Relaxed structures from a DFT study of Co substituting for Si at the coincidence interface of Si-terminated CoSi2(111) with bcc Ta(110)

They can include metastable forms and reference structures, such as a clean host or a free molecule. Learned potentials proposed many of the starting structures, and made any amorphous part.

A slab (Co41Si79Ta64), relaxed in r2SCAN with the first 46 atoms held:
184
Lattice="-7.5171 6.51 0 -11.2757 -6.51 0 0 0 32.52" pbc="T T F"
Ta -9.664 -2.753 13.342
Ta -4.026 0.502 13.342
Ta -9.884 -5.532 13.446
Ta -7.089 -3.872 13.446
Ta -4.246 -2.277 13.446
Ta -1.451 -0.617 13.446
Ta -12.078 1.443 13.362
Ta -6.44 4.698 13.362
Ta -12.563 -4.245 13.474
Ta -12.2 -1.425 13.501
Ta -6.924 -0.99 13.474
Ta -14.822 -0.315 13.495
Ta -9.559 0.113 13.534
Ta -6.562 1.83 13.501
Ta -9.183 2.94 13.495
Ta -3.922 3.368 13.534
Si -11.538 -5.493 15.456
Si -13.61 -2.161 15.462
Si -5.9 -2.238 15.456
Si -7.972 1.094 15.462
Si -15.421 1.192 15.481
Si -9.783 4.447 15.481
Si -9.727 -1.806 15.61
Si -11.273 0.977 15.641
Si -4.089 1.449 15.61
Si -5.635 4.232 15.641
Co -11.519 -3.186 15.871
Co -13.409 0.112 15.93
Co -5.881 0.069 15.871
Co -7.771 3.367 15.93
Co -7.893 -3.146 15.977
Co -2.255 0.109 15.977
Co -17.198 -0.037 16.06
Co -11.56 3.218 16.06
Co -9.548 0.086 16.647
Co -3.91 3.341 16.647
Si -13.279 -4.304 16.847
Si -7.641 -1.049 16.847
Si -9.732 -4.263 16.88
Si -4.094 -1.008 16.88
Si -13.495 2.228 16.899
Si -7.856 5.483 16.899
Si -11.634 -1.023 17.003
Si -15.302 -0.924 17.036
Si -5.996 2.232 17.003
Si -9.663 2.331 17.036
Ta -11.328 -6.34 6.5
Ta -8.504 -4.713 6.5
Ta -11.089 -3.485 6.502
Ta -5.69 -3.085 6.5
Ta -13.674 -2.271 6.511
Ta -8.273 -1.862 6.5
Ta -2.866 -1.458 6.5
Ta -16.259 -1.053 6.503
Ta -10.856 -0.642 6.509
Ta -5.451 -0.23 6.502
Ta -13.435 0.574 6.503
Ta -8.036 0.984 6.511
Ta -2.635 1.393 6.5
Ta -10.621 2.202 6.503
Ta -5.218 2.613 6.509
Ta -7.797 3.829 6.503
Ta -9.916 -5.527 8.751
Ta -12.503 -4.304 8.758
Ta -7.096 -3.9 8.752
Ta -15.085 -3.084 8.772
Ta -9.684 -2.674 8.755
Ta -4.278 -2.272 8.752
Ta -12.268 -1.458 8.771
Ta -6.865 -1.049 8.758
Ta -1.458 -0.645 8.753
Ta -14.851 -0.242 8.763
Ta -9.447 0.171 8.772
Ta -4.046 0.581 8.755
Ta -12.029 1.386 8.759
Ta -6.63 1.797 8.771
Ta -9.213 3.013 8.763
Ta -6.391 4.641 8.759
Ta -11.319 -6.34 11.081
Ta -8.505 -4.71 11.08
Ta -11.114 -3.496 11.081
Ta -5.681 -3.085 11.081
Ta -13.685 -2.274 11.135
Ta -8.262 -1.864 11.09
Ta -2.867 -1.455 11.08
Ta -16.25 -1.046 11.1
Ta -10.863 -0.647 11.105
Ta -5.477 -0.241 11.081
Ta -13.452 0.56 11.088
Ta -8.047 0.981 11.135
Ta -2.625 1.391 11.09
Ta -10.612 2.209 11.1
Ta -5.224 2.609 11.105
Ta -7.814 3.815 11.088
Si -11.634 -3.131 18.4
Si -7.903 -3.131 18.379
Si -17.289 0.11 18.432
Si -13.524 0.143 18.445
Si -5.991 0.127 18.389
Si -2.26 0.119 18.374
Si -11.645 3.365 18.422
Si -7.882 3.393 18.439
Si -9.868 0.179 18.777
Si -4.237 3.438 18.775
Co -13.564 -4.187 19.1
Co -9.785 -4.213 19.143
Co -4.145 -0.961 19.125
Co -7.909 -0.927 19.107
Co -13.556 2.321 19.174
Co -7.921 5.562 19.178
Co -11.717 -0.987 19.257
Co -15.413 -0.892 19.302
Co -6.077 2.268 19.266
Co -9.772 2.367 19.3
Si -11.673 -5.281 19.948
Si -9.782 -2.066 19.982
Si -6.037 -2.028 19.958
Si -11.711 1.242 20.024
Si -4.149 1.19 19.988
Si -15.431 1.268 19.997
Si -9.787 4.517 20.011
Si -6.069 4.504 20.038
Si -13.556 -2.042 20.051
Si -7.917 1.219 20.056
Si -4.164 -0.94 21.393
Si -13.553 -4.202 21.485
Si -9.779 -4.194 21.481
Si -7.912 -0.939 21.492
Si -13.565 2.324 21.513
Si -7.92 5.564 21.52
Si -11.692 -0.979 21.564
Si -15.443 -0.934 21.594
Si -9.814 2.337 21.582
Si -6.047 2.307 21.562
Co -11.652 -5.259 22.244
Co -13.581 -2.068 22.325
Co -9.766 -2.034 22.27
Co -6 -1.987 22.28
Co -11.696 1.194 22.301
Co -7.957 1.243 22.333
Co -4.152 1.176 22.301
Co -15.43 1.257 22.296
Co -9.851 4.534 22.328
Co -6.055 4.464 22.326
Si -6.115 0.188 23.01
Si -2.201 0.203 22.995
Si -11.694 3.316 23.007
Si -11.663 -3.105 23.067
Si -7.904 -3.096 23.087
Si -13.572 0.122 23.074
Si -9.815 0.125 23.08
Si -17.316 0.153 23.06
Si -7.949 3.413 23.099
Si -4.173 3.373 23.114
Co -4.171 -0.936 23.817
Si -11.694 -5.288 24.578
Si -6.113 -2.055 24.605
Si -13.567 -2.035 24.613
Si -9.798 -2.029 24.58
Si -15.439 1.228 24.599
Si -11.692 1.248 24.61
Si -7.907 1.213 24.636
Si -4.17 1.303 24.625
Si -9.753 4.46 24.64
Si -6.044 4.49 24.623
Co -6 0.114 25.277
Co -2.332 0.133 25.253
Co -17.321 0.16 25.349
Co -11.697 3.461 25.271
Co -11.665 -3.122 25.356
Co -7.919 -3.112 25.409
Co -13.558 0.132 25.36
Co -9.818 0.149 25.363
Co -7.933 3.394 25.412
Co -4.178 3.401 25.442
Si -13.516 -4.186 25.993
Si -9.808 -4.196 26.029
Si -11.683 -0.954 26.001
Si -15.443 -0.918 26.038
Si -7.965 -0.921 25.994
Si -13.554 2.266 25.989
Si -9.833 2.28 25.977
Si -6.076 2.309 26.015
Si -7.905 5.611 25.974

A slab (Co41Si79Ta64, net moment 2.1 μB), relaxed in r2SCAN with the first 46 atoms held:
184
Lattice="-7.5171 6.51 0 -11.2757 -6.51 0 0 0 32.52" pbc="T T F"
Ta -9.664 -2.753 13.342
Ta -4.026 0.502 13.342
Ta -9.884 -5.532 13.446
Ta -7.089 -3.872 13.446
Ta -4.246 -2.277 13.446
Ta -1.451 -0.617 13.446
Ta -12.078 1.443 13.362
Ta -6.44 4.698 13.362
Ta -12.563 -4.245 13.474
Ta -12.2 -1.425 13.501
Ta -6.924 -0.99 13.474
Ta -14.822 -0.315 13.495
Ta -9.559 0.113 13.534
Ta -6.562 1.83 13.501
Ta -9.183 2.94 13.495
Ta -3.922 3.368 13.534
Si -11.538 -5.493 15.456
Si -13.61 -2.161 15.462
Si -5.9 -2.238 15.456
Si -7.972 1.094 15.462
Si -15.421 1.192 15.481
Si -9.783 4.447 15.481
Si -9.727 -1.806 15.61
Si -11.273 0.977 15.641
Si -4.089 1.449 15.61
Si -5.635 4.232 15.641
Co -11.519 -3.186 15.871
Co -13.409 0.112 15.93
Co -5.881 0.069 15.871
Co -7.771 3.367 15.93
Co -7.893 -3.146 15.977
Co -2.255 0.109 15.977
Co -17.198 -0.037 16.06
Co -11.56 3.218 16.06
Co -9.548 0.086 16.647
Co -3.91 3.341 16.647
Si -13.279 -4.304 16.847
Si -7.641 -1.049 16.847
Si -9.732 -4.263 16.88
Si -4.094 -1.008 16.88
Si -13.495 2.228 16.899
Si -7.856 5.483 16.899
Si -11.634 -1.023 17.003
Si -15.302 -0.924 17.036
Si -5.996 2.232 17.003
Si -9.663 2.331 17.036
Ta -11.328 -6.34 6.5
Ta -8.504 -4.713 6.5
Ta -11.089 -3.485 6.502
Ta -5.691 -3.085 6.5
Ta -13.674 -2.27 6.511
Ta -8.274 -1.862 6.5
Ta -2.866 -1.458 6.501
Ta -16.259 -1.053 6.504
Ta -10.856 -0.642 6.51
Ta -5.451 -0.229 6.502
Ta -13.435 0.574 6.503
Ta -8.037 0.985 6.511
Ta -2.636 1.393 6.5
Ta -10.622 2.202 6.504
Ta -5.218 2.613 6.51
Ta -7.798 3.829 6.503
Ta -9.916 -5.527 8.751
Ta -12.503 -4.304 8.758
Ta -7.096 -3.9 8.752
Ta -15.085 -3.084 8.772
Ta -9.685 -2.674 8.755
Ta -4.279 -2.272 8.751
Ta -12.268 -1.458 8.771
Ta -6.865 -1.049 8.758
Ta -1.458 -0.645 8.753
Ta -14.851 -0.241 8.763
Ta -9.447 0.171 8.772
Ta -4.047 0.581 8.755
Ta -12.029 1.386 8.759
Ta -6.63 1.797 8.771
Ta -9.213 3.014 8.763
Ta -6.391 4.641 8.759
Ta -11.319 -6.34 11.081
Ta -8.505 -4.71 11.079
Ta -11.114 -3.496 11.081
Ta -5.681 -3.085 11.081
Ta -13.685 -2.274 11.135
Ta -8.262 -1.864 11.09
Ta -2.867 -1.455 11.08
Ta -16.25 -1.046 11.1
Ta -10.863 -0.646 11.106
Ta -5.477 -0.241 11.081
Ta -13.452 0.56 11.087
Ta -8.048 0.981 11.136
Ta -2.625 1.391 11.09
Ta -10.612 2.209 11.1
Ta -5.225 2.609 11.105
Ta -7.814 3.815 11.088
Si -11.634 -3.13 18.397
Si -7.905 -3.126 18.381
Si -17.287 0.11 18.428
Si -13.526 0.138 18.442
Si -5.994 0.125 18.394
Si -2.266 0.119 18.379
Si -11.643 3.362 18.427
Si -7.887 3.39 18.437
Si -9.876 0.182 18.778
Si -4.25 3.423 18.773
Co -13.565 -4.183 19.083
Co -9.789 -4.216 19.141
Co -4.15 -0.963 19.143
Co -7.923 -0.914 19.099
Co -13.558 2.313 19.16
Co -7.92 5.563 19.164
Co -11.718 -0.987 19.258
Co -15.415 -0.899 19.293
Co -6.094 2.258 19.267
Co -9.77 2.359 19.306
Si -11.682 -5.285 19.94
Si -6.043 -2.03 19.939
Si -9.783 -2.071 19.977
Si -13.558 -2.049 20.039
Si -11.714 1.248 20.023
Si -4.148 1.185 19.982
Si -15.431 1.265 19.985
Si -9.791 4.523 19.994
Si -6.076 4.497 20.026
Si -7.921 1.216 20.107
Si -13.549 -4.204 21.473
Si -9.797 -4.21 21.484
Si -7.919 -0.958 21.483
Si -4.157 -0.947 21.486
Si -13.567 2.306 21.505
Si -7.924 5.566 21.51
Si -15.44 -0.951 21.585
Si -11.688 -0.963 21.56
Si -9.801 2.31 21.593
Si -6.052 2.294 21.562
Co -11.683 -5.283 22.234
Co -6.046 -2.027 22.23
Co -13.56 -2.051 22.311
Co -9.789 -2.044 22.262
Co -15.442 1.229 22.277
Co -11.695 1.213 22.299
Co -4.142 1.223 22.263
Co -9.804 4.494 22.287
Co -6.051 4.471 22.301
Co -7.927 1.192 22.398
Si -11.693 3.4 23.046
Si -11.673 -3.129 23.066
Si -7.912 -3.12 23.051
Si -17.33 0.148 23.06
Si -13.572 0.131 23.078
Si -9.825 0.112 23.073
Si -6.008 0.124 23.053
Si -2.274 0.149 23.059
Si -7.928 3.399 23.076
Si -4.165 3.382 23.082
Si -11.679 -5.288 24.553
Si -9.809 -2.054 24.573
Si -13.552 -2.039 24.599
Si -6.038 -2.04 24.55
Si -15.442 1.207 24.582
Si -11.696 1.214 24.601
Si -4.14 1.224 24.574
Si -9.802 4.492 24.59
Si -6.042 4.491 24.6
Co -7.925 1.214 24.689
Co -7.916 -3.136 25.333
Co -9.79 0.131 25.344
Co -6.049 0.142 25.327
Co -2.271 0.139 25.346
Co -11.693 3.405 25.327
Co -7.925 3.373 25.349
Co -11.677 -3.128 25.36
Co -17.33 0.144 25.352
Co -13.563 0.128 25.369
Co -4.155 3.399 25.367
Si -13.565 -4.208 26.025
Si -9.798 -4.201 26.011
Si -7.917 -1.008 25.976
Si -15.454 -0.946 26.017
Si -11.659 -0.945 26.003
Si -4.181 -0.928 25.974
Si -13.558 2.306 25.991
Si -9.852 2.326 25.98
Si -5.998 2.325 25.987
Si -7.92 5.537 26.006

A slab (Co41Si79Ta64, net moment 2 μB), relaxed in r2SCAN with the first 46 atoms held:
184
Lattice="-7.5171 6.51 0 -11.2757 -6.51 0 0 0 32.52" pbc="T T F"
Ta -9.664 -2.753 13.342
Ta -4.026 0.502 13.342
Ta -9.884 -5.532 13.446
Ta -7.089 -3.872 13.446
Ta -4.246 -2.277 13.446
Ta -1.451 -0.617 13.446
Ta -12.078 1.443 13.362
Ta -6.44 4.698 13.362
Ta -12.563 -4.245 13.474
Ta -12.2 -1.425 13.501
Ta -6.924 -0.99 13.474
Ta -14.822 -0.315 13.495
Ta -9.559 0.113 13.534
Ta -6.562 1.83 13.501
Ta -9.183 2.94 13.495
Ta -3.922 3.368 13.534
Si -11.538 -5.493 15.456
Si -13.61 -2.161 15.462
Si -5.9 -2.238 15.456
Si -7.972 1.094 15.462
Si -15.421 1.192 15.481
Si -9.783 4.447 15.481
Si -9.727 -1.806 15.61
Si -11.273 0.977 15.641
Si -4.089 1.449 15.61
Si -5.635 4.232 15.641
Co -11.519 -3.186 15.871
Co -13.409 0.112 15.93
Co -5.881 0.069 15.871
Co -7.771 3.367 15.93
Co -7.893 -3.146 15.977
Co -2.255 0.109 15.977
Co -17.198 -0.037 16.06
Co -11.56 3.218 16.06
Co -9.548 0.086 16.647
Co -3.91 3.341 16.647
Si -13.279 -4.304 16.847
Si -7.641 -1.049 16.847
Si -9.732 -4.263 16.88
Si -4.094 -1.008 16.88
Si -13.495 2.228 16.899
Si -7.856 5.483 16.899
Si -11.634 -1.023 17.003
Si -15.302 -0.924 17.036
Si -5.996 2.232 17.003
Si -9.663 2.331 17.036
Ta -11.328 -6.34 6.5
Ta -8.504 -4.713 6.5
Ta -11.089 -3.485 6.502
Ta -5.691 -3.085 6.5
Ta -13.674 -2.271 6.511
Ta -8.273 -1.862 6.5
Ta -2.866 -1.458 6.5
Ta -16.259 -1.053 6.503
Ta -10.856 -0.642 6.509
Ta -5.451 -0.229 6.502
Ta -13.435 0.574 6.503
Ta -8.037 0.985 6.511
Ta -2.635 1.392 6.5
Ta -10.622 2.202 6.503
Ta -5.218 2.613 6.509
Ta -7.797 3.829 6.503
Ta -9.916 -5.527 8.751
Ta -12.503 -4.304 8.758
Ta -7.096 -3.9 8.752
Ta -15.084 -3.084 8.773
Ta -9.684 -2.674 8.755
Ta -4.278 -2.272 8.751
Ta -12.268 -1.458 8.771
Ta -6.865 -1.049 8.757
Ta -1.458 -0.645 8.752
Ta -14.851 -0.241 8.763
Ta -9.447 0.171 8.772
Ta -4.046 0.581 8.755
Ta -12.029 1.386 8.759
Ta -6.63 1.797 8.771
Ta -9.213 3.014 8.763
Ta -6.391 4.64 8.759
Ta -11.319 -6.339 11.081
Ta -8.505 -4.71 11.079
Ta -11.114 -3.496 11.081
Ta -5.681 -3.085 11.081
Ta -13.685 -2.274 11.136
Ta -8.262 -1.864 11.09
Ta -2.867 -1.455 11.079
Ta -16.25 -1.045 11.1
Ta -10.862 -0.646 11.105
Ta -5.477 -0.241 11.08
Ta -13.451 0.56 11.087
Ta -8.047 0.981 11.135
Ta -2.625 1.391 11.09
Ta -10.612 2.209 11.1
Ta -5.225 2.609 11.106
Ta -7.814 3.815 11.087
Si -11.638 -3.131 18.4
Si -7.905 -3.133 18.38
Si -17.286 0.111 18.427
Si -13.524 0.14 18.44
Si -5.993 0.127 18.393
Si -2.269 0.121 18.378
Si -11.649 3.375 18.429
Si -7.883 3.392 18.439
Si -9.875 0.182 18.774
Si -4.241 3.432 18.777
Co -13.57 -4.187 19.098
Co -9.791 -4.216 19.144
Co -7.922 -0.925 19.085
Co -4.153 -0.949 19.157
Co -13.557 2.314 19.162
Co -7.92 5.566 19.161
Co -11.718 -0.987 19.256
Co -15.413 -0.894 19.296
Co -6.078 2.266 19.266
Co -9.774 2.368 19.294
Si -11.681 -5.285 19.942
Si -6.045 -2.029 19.944
Si -9.783 -2.068 19.977
Si -13.553 -2.046 20.042
Si -11.712 1.25 20.022
Si -7.917 1.209 20.047
Si -4.153 1.189 20.026
Si -15.43 1.27 19.989
Si -9.793 4.526 19.989
Si -6.075 4.505 20.023
Si -13.548 -4.2 21.481
Si -9.79 -4.196 21.486
Si -7.914 -0.95 21.472
Si -4.163 -0.952 21.492
Si -13.564 2.306 21.509
Si -7.927 5.569 21.506
Si -11.686 -0.959 21.561
Si -15.441 -0.941 21.587
Si -9.808 2.304 21.585
Si -6.056 2.295 21.565
Co -11.676 -5.273 22.233
Co -6.048 -2.029 22.238
Co -13.562 -2.05 22.313
Co -9.781 -2.027 22.261
Co -15.442 1.235 22.284
Co -11.692 1.213 22.299
Co -7.933 1.197 22.317
Co -4.145 1.221 22.329
Co -9.804 4.485 22.281
Co -6.058 4.476 22.299
Si -2.259 0.139 23.04
Si -11.66 -3.116 23.058
Si -7.921 -3.112 23.064
Si -17.327 0.15 23.056
Si -13.569 0.137 23.078
Si -9.813 0.127 23.096
Si -6.043 0.126 23.054
Si -11.691 3.392 23.054
Si -7.931 3.384 23.068
Si -4.172 3.397 23.071
Si -11.662 -5.279 24.556
Si -13.559 -2.02 24.606
Si -9.786 -2.027 24.567
Si -6.053 -2.043 24.56
Si -15.442 1.227 24.585
Si -11.689 1.204 24.599
Si -7.94 1.212 24.61
Si -9.804 4.474 24.584
Si -6.053 4.488 24.597
Co -4.165 1.225 24.65
Co -11.657 -3.104 25.344
Co -17.319 0.14 25.344
Co -6.022 0.139 25.325
Co -2.297 0.159 25.312
Co -11.688 3.377 25.338
Co -7.944 3.403 25.35
Co -4.168 3.367 25.346
Co -7.919 -3.113 25.355
Co -13.578 0.138 25.369
Co -9.807 0.125 25.392
Si -13.505 -4.175 25.979
Si -9.803 -4.201 26.008
Si -15.449 -0.978 26.004
Si -4.164 -0.997 25.963
Si -11.696 -0.948 26.024
Si -7.891 -0.936 26.019
Si -13.565 2.31 26.012
Si -9.813 2.3 26.003
Si -6.095 2.322 25.979
Si -7.95 5.59 25.974

A slab (Co40Si80Ta64), relaxed in r2SCAN with the first 46 atoms held:
184
Lattice="-7.5171 6.51 0 -11.2757 -6.51 0 0 0 32.52" pbc="T T F"
Ta -9.664 -2.753 13.342
Ta -4.026 0.502 13.342
Ta -9.884 -5.532 13.446
Ta -7.089 -3.872 13.446
Ta -4.246 -2.277 13.446
Ta -1.451 -0.617 13.446
Ta -12.078 1.443 13.362
Ta -6.44 4.698 13.362
Ta -12.563 -4.245 13.474
Ta -12.2 -1.425 13.501
Ta -6.924 -0.99 13.474
Ta -14.822 -0.315 13.495
Ta -9.559 0.113 13.534
Ta -6.562 1.83 13.501
Ta -9.183 2.94 13.495
Ta -3.922 3.368 13.534
Si -11.538 -5.493 15.456
Si -13.61 -2.161 15.462
Si -5.9 -2.238 15.456
Si -7.972 1.094 15.462
Si -15.421 1.192 15.481
Si -9.783 4.447 15.481
Si -9.727 -1.806 15.61
Si -11.273 0.977 15.641
Si -4.089 1.449 15.61
Si -5.635 4.232 15.641
Co -11.519 -3.186 15.871
Co -13.409 0.112 15.93
Co -5.881 0.069 15.871
Co -7.771 3.367 15.93
Co -7.893 -3.146 15.977
Co -2.255 0.109 15.977
Co -17.198 -0.037 16.06
Co -11.56 3.218 16.06
Co -9.548 0.086 16.647
Co -3.91 3.341 16.647
Si -13.279 -4.304 16.847
Si -7.641 -1.049 16.847
Si -9.732 -4.263 16.88
Si -4.094 -1.008 16.88
Si -13.495 2.228 16.899
Si -7.856 5.483 16.899
Si -11.634 -1.023 17.003
Si -15.302 -0.924 17.036
Si -5.996 2.232 17.003
Si -9.663 2.331 17.036
Ta -11.328 -6.34 6.5
Ta -8.504 -4.713 6.5
Ta -11.088 -3.485 6.502
Ta -5.69 -3.085 6.5
Ta -13.674 -2.271 6.51
Ta -8.273 -1.862 6.499
Ta -2.866 -1.458 6.5
Ta -16.259 -1.054 6.503
Ta -10.856 -0.642 6.509
Ta -5.451 -0.23 6.502
Ta -13.435 0.574 6.502
Ta -8.036 0.985 6.51
Ta -2.635 1.393 6.499
Ta -10.621 2.201 6.503
Ta -5.218 2.613 6.509
Ta -7.797 3.829 6.502
Ta -9.916 -5.527 8.751
Ta -12.503 -4.304 8.758
Ta -7.096 -3.9 8.752
Ta -15.084 -3.084 8.772
Ta -9.684 -2.675 8.755
Ta -4.278 -2.272 8.751
Ta -12.267 -1.459 8.771
Ta -6.865 -1.049 8.758
Ta -1.458 -0.645 8.752
Ta -14.851 -0.242 8.763
Ta -9.446 0.171 8.772
Ta -4.046 0.581 8.755
Ta -12.029 1.385 8.759
Ta -6.629 1.796 8.77
Ta -9.213 3.013 8.763
Ta -6.391 4.64 8.759
Ta -11.318 -6.34 11.081
Ta -8.505 -4.711 11.08
Ta -11.114 -3.496 11.08
Ta -5.68 -3.085 11.081
Ta -13.685 -2.274 11.135
Ta -8.262 -1.864 11.089
Ta -2.867 -1.456 11.079
Ta -16.25 -1.046 11.1
Ta -10.862 -0.647 11.105
Ta -5.476 -0.241 11.08
Ta -13.452 0.56 11.087
Ta -8.047 0.981 11.135
Ta -2.624 1.391 11.089
Ta -10.612 2.209 11.1
Ta -5.224 2.608 11.105
Ta -7.814 3.815 11.087
Si -11.632 -3.128 18.397
Si -7.904 -3.133 18.38
Si -17.286 0.113 18.429
Si -13.524 0.141 18.441
Si -5.995 0.127 18.397
Si -2.266 0.122 18.38
Si -11.648 3.368 18.429
Si -7.886 3.396 18.442
Si -9.876 0.181 18.775
Si -4.238 3.436 18.775
Co -13.561 -4.18 19.086
Co -9.79 -4.215 19.146
Co -4.152 -0.96 19.146
Co -7.924 -0.925 19.086
Co -13.557 2.313 19.165
Co -7.919 5.568 19.165
Co -11.719 -0.986 19.259
Co -15.412 -0.89 19.298
Co -6.081 2.269 19.259
Co -9.774 2.365 19.298
Si -11.682 -5.283 19.946
Si -6.044 -2.027 19.946
Si -9.783 -2.067 19.982
Si -13.556 -2.045 20.048
Si -11.712 1.249 20.028
Si -7.918 1.21 20.048
Si -4.145 1.188 19.982
Si -15.431 1.271 19.995
Si -9.793 4.526 19.995
Si -6.074 4.504 20.028
Si -13.552 -4.201 21.479
Si -9.795 -4.197 21.491
Si -7.915 -0.946 21.479
Si -4.157 -0.942 21.491
Si -13.562 2.316 21.513
Si -7.924 5.571 21.513
Si -11.69 -0.954 21.566
Si -15.441 -0.94 21.591
Si -9.804 2.315 21.591
Si -6.052 2.301 21.566
Co -11.681 -5.273 22.238
Co -6.044 -2.018 22.238
Co -13.565 -2.051 22.318
Co -9.785 -2.029 22.266
Co -15.44 1.241 22.288
Co -11.69 1.221 22.305
Co -7.927 1.204 22.318
Co -4.147 1.226 22.265
Co -9.802 4.495 22.288
Co -6.052 4.476 22.306
Si -11.667 -3.115 23.067
Si -7.915 -3.102 23.063
Si -13.568 0.135 23.081
Si -9.809 0.13 23.094
Si -6.029 0.14 23.067
Si -17.33 0.151 23.063
Si -2.277 0.153 23.062
Si -11.692 3.406 23.063
Si -7.93 3.39 23.081
Si -4.171 3.385 23.094
Si -11.678 -5.28 24.561
Si -13.565 -2.036 24.613
Si -9.796 -2.028 24.578
Si -6.039 -2.024 24.561
Si -15.438 1.231 24.594
Si -11.685 1.226 24.606
Si -7.927 1.219 24.613
Si -4.159 1.226 24.578
Si -9.8 4.485 24.594
Si -6.047 4.481 24.606
Co -7.913 -3.107 25.348
Co -17.321 0.15 25.349
Co -2.275 0.148 25.347
Co -11.683 3.405 25.349
Co -11.674 -3.118 25.354
Co -13.567 0.14 25.366
Co -9.81 0.135 25.382
Co -6.036 0.137 25.354
Co -7.929 3.395 25.366
Co -4.172 3.389 25.382
Si -13.558 -4.199 26.027
Si -9.797 -4.191 26.008
Si -11.688 -0.952 26.021
Si -15.448 -0.945 26.021
Si -7.921 -0.944 26.027
Si -4.159 -0.936 26.009
Si -13.559 2.317 26.011
Si -9.81 2.31 26.021
Si -6.05 2.303 26.021
Si -7.921 5.572 26.011
